Relaxed crystal structures

CoSBr (Pmmn), relaxed in r2SCAN+rVV10:
{"group": "Pmmn", "origin": 2, "cell": {"a": 3.374, "b": 4.405, "c": 7.898}, "sites": [["Co", "2a", 0.25, 0.25, 0.1227], ["S", "2b", 0.25, 0.75, 0.0612], ["Br", "2b", 0.25, 0.75, 0.6612]]}

InOBr (Pmmn), relaxed in r2SCAN+rVV10:
{"group": "Pmmn", "origin": 2, "cell": {"a": 3.632, "b": 4.054, "c": 8.655}, "sites": [["In", "2a", 0.25, 0.25, 0.1145], ["O", "2b", 0.25, 0.75, 0.0379], ["Br", "2b", 0.25, 0.75, 0.66]]}

InOI (Pmmn), relaxed in r2SCAN+rVV10:
{"group": "Pmmn", "origin": 2, "cell": {"a": 3.815, "b": 4.041, "c": 9.392}, "sites": [["In", "2a", 0.25, 0.25, 0.1037], ["O", "2b", 0.25, 0.75, 0.0285], ["I", "2b", 0.25, 0.75, 0.6672]]}

TiNBr (Pmmn), relaxed in r2SCAN+rVV10:
{"group": "Pmmn", "origin": 2, "cell": {"a": 3.354, "b": 3.913, "c": 8.332}, "sites": [["Ti", "2a", 0.25, 0.25, 0.0903], ["N", "2b", 0.25, 0.75, 0.041], ["Br", "2b", 0.25, 0.75, 0.6718]]}

RhSBr (Pmmn), relaxed in r2SCAN+rVV10:
{"group": "Pmmn", "origin": 2, "cell": {"a": 3.548, "b": 4.619, "c": 7.977}, "sites": [["Rh", "2a", 0.25, 0.25, 0.1272], ["S", "2b", 0.25, 0.75, 0.0632], ["Br", "2b", 0.25, 0.75, 0.6476]]}

RhSCl (Pmmn), relaxed in r2SCAN+rVV10:
{"group": "Pmmn", "origin": 2, "cell": {"a": 3.478, "b": 4.633, "c": 7.319}, "sites": [["Rh", "2a", 0.25, 0.25, 0.139], ["S", "2b", 0.25, 0.75, 0.0702], ["Cl", "2b", 0.25, 0.75, 0.6346]]}

IrSeBr (Pmmn), relaxed in r2SCAN+rVV10:
{"group": "Pmmn", "origin": 2, "cell": {"a": 3.7, "b": 4.879, "c": 7.72}, "sites": [["Ir", "2a", 0.25, 0.25, 0.1389], ["Se", "2b", 0.25, 0.75, 0.0682], ["Br", "2b", 0.25, 0.75, 0.6344]]}

IrSCl (Pmmn), relaxed in r2SCAN+rVV10:
{"group": "Pmmn", "origin": 2, "cell": {"a": 3.529, "b": 4.614, "c": 7.28}, "sites": [["Ir", "2a", 0.25, 0.25, 0.1396], ["S", "2b", 0.25, 0.75, 0.067], ["Cl", "2b", 0.25, 0.75, 0.6326]]}

HfNI (Pmmn), relaxed in r2SCAN+rVV10:
{"group": "Pmmn", "origin": 2, "cell": {"a": 3.699, "b": 4.093, "c": 9.407}, "sites": [["Hf", "2a", 0.25, 0.25, 0.0886], ["N", "2b", 0.25, 0.75, 0.0273], ["I", "2b", 0.25, 0.75, 0.6687]]}
